Relaxed point defects in CuBe2O2F (R-3m)

Each is one defect in a periodic cell, named by the atoms that it adds and removes. Nearby atoms may have rearranged, and its site needn't be the most stable one. Unless it was free, the lattice is the bulk crystal's, which may come from another functional.

Be in place of one O atom (Be27Cu13F13O25, charge -3, atomic moments summing to 0.8 μB), loosely relaxed in r2SCAN:
78
Lattice="1.3599 5.4959 7.8691 4.0797 -3.9257 7.8691 5.4396 1.5703 -7.8691" pbc="T T T"
Cu 5.431 1.581 -7.832
Be 5.437 1.552 -4.392
F 6.663 0.846 -3.769
F 4.197 0.862 -3.774
F 5.448 2.972 -3.789
Be 4.063 0.78 -2.209
Be 6.809 0.781 -2.204
Be 5.436 3.151 -2.225
O 5.433 -0.007 -1.774
O 4.072 2.359 -1.775
O 6.801 2.361 -1.774
Cu 8.276 -0.116 -0.022
Cu 2.556 -0.02 -0.003
Cu 5.541 4.91 -0.034
Cu 5.456 -0.05 0.098
Cu 4.04 2.366 0.103
Cu 6.799 2.362 0.105
Be 9.562 -0.845 1.712
Be 1.234 -0.737 1.743
Be 5.532 6.288 1.719
O 6.802 -2.332 1.895
O 2.723 0.001 1.931
O 8.159 0.018 1.926
O 1.411 2.381 1.946
O 8.135 4.681 1.907
O 5.445 -0.008 1.97
O 4.081 2.339 1.974
O 6.8 2.348 1.975
O 5.425 4.659 1.958
Be 4.051 -0.79 2.391
Be 6.845 -0.795 2.402
Be 2.695 1.55 2.418
Be 5.442 1.562 2.429
Be 8.179 1.553 2.394
Be 4.087 3.933 2.404
Be 6.784 3.944 2.415
F 4.065 -0.783 3.943
F 8.164 1.578 3.945
F 6.885 -0.769 3.967
F 2.702 1.502 3.988
F 5.44 1.564 3.993
F 4.064 3.92 3.96
F 6.764 3.971 3.987
Be 5.42 -3.136 5.463
Be 4.09 -0.791 5.5
Be 6.807 -0.775 5.526
Be 2.715 1.566 5.541
Be 5.439 1.571 5.549
Be 8.169 1.581 5.5
Be 4.06 3.927 5.511
Be 6.795 3.927 5.542
Be 9.54 3.923 5.459
Be 1.35 3.952 5.472
O 2.719 -1.556 5.936
O 5.465 -1.54 5.887
O 9.504 0.768 5.91
O 2.715 3.12 5.922
O 8.146 3.152 5.919
O 4.081 0.781 6.007
O 6.807 0.798 6.003
O 5.428 3.142 6.006
O 4.081 5.494 5.95
Cu 5.356 -1.769 7.818
Cu 8.318 3.145 7.827
Cu 2.607 3.26 7.833
Cu 4.066 0.787 7.893
Cu 6.813 0.768 7.89
Cu 5.426 3.159 7.891
O 4.085 0.787 9.773
O 6.809 0.791 9.767
O 5.442 3.138 9.772
Be 5.445 -0.018 10.238
Be 4.055 2.378 10.224
Be 6.839 2.365 10.224
F 5.436 -0.04 11.774
F 4.025 2.405 11.763
F 6.873 2.383 11.76
O 5.439 1.58 13.641

Be in place of one Cu atom (Be27Cu12F13O26, charge +1), loosely relaxed in r2SCAN:
78
Lattice="1.3599 5.4959 7.8691 4.0797 -3.9257 7.8691 5.4396 1.5703 -7.8691" pbc="T T T"
O 5.443 1.57 -6.288
F 4.124 0.803 -4.005
F 6.763 0.81 -4.005
F 5.437 3.093 -4.004
Be 4.091 0.789 -2.426
Be 6.791 0.791 -2.425
Be 5.439 3.13 -2.424
O 5.442 0.001 -1.917
O 4.082 2.352 -1.914
O 6.797 2.354 -1.914
Be 0.005 0.002 -0.003
Cu 2.773 -0.003 -0.016
Cu 5.451 0.003 -0.03
Cu 8.139 0.044 -0.013
Cu 4.08 2.343 -0.029
Cu 6.793 2.358 -0.029
Cu 5.414 4.67 -0.016
O 6.791 -2.361 1.882
O 2.724 0.008 1.857
O 5.437 -0.001 1.861
O 8.155 -0.005 1.858
O 6.804 2.349 1.861
O 1.365 2.367 1.88
O 4.085 2.357 1.86
O 5.449 4.704 1.855
O 8.171 4.701 1.881
Be 1.383 -0.796 2.307
Be 9.521 -0.764 2.308
Be 5.425 6.266 2.307
Be 4.085 -0.784 2.377
Be 6.789 -0.783 2.37
Be 2.731 1.579 2.369
Be 5.442 1.568 2.367
Be 8.158 1.57 2.377
Be 4.084 3.919 2.375
Be 6.805 3.911 2.368
F 4.069 -0.77 3.936
F 6.782 -0.789 3.928
F 2.728 1.588 3.927
F 5.441 1.569 3.931
F 8.154 1.551 3.936
F 4.1 3.927 3.935
F 6.814 3.908 3.926
Be 4.075 -0.773 5.494
Be 6.799 -0.782 5.487
Be 2.725 1.569 5.486
Be 5.44 1.571 5.495
Be 8.15 1.56 5.494
Be 4.094 3.922 5.492
Be 6.798 3.921 5.485
Be 5.459 -3.128 5.554
Be 1.363 3.904 5.556
Be 9.502 3.934 5.555
O 2.711 -1.563 5.983
O 5.432 -1.566 6.007
O 4.079 0.789 6.002
O 6.796 0.78 6.002
O 9.518 0.773 5.982
O 2.729 3.143 6.004
O 5.445 3.14 6.001
O 8.16 3.131 6.006
O 4.093 5.499 5.981
Cu 5.466 -1.533 7.876
Cu 4.093 0.78 7.89
Cu 6.8 0.792 7.89
Cu 2.742 3.091 7.876
Cu 5.433 3.136 7.89
Cu 8.113 3.144 7.876
O 4.085 0.784 9.777
O 6.801 0.787 9.775
O 5.441 3.136 9.778
Be 5.444 0.01 10.287
Be 4.091 2.347 10.286
Be 6.793 2.349 10.287
F 5.446 0.047 11.867
F 4.12 2.328 11.867
F 6.759 2.336 11.867
O 5.441 1.569 14.152
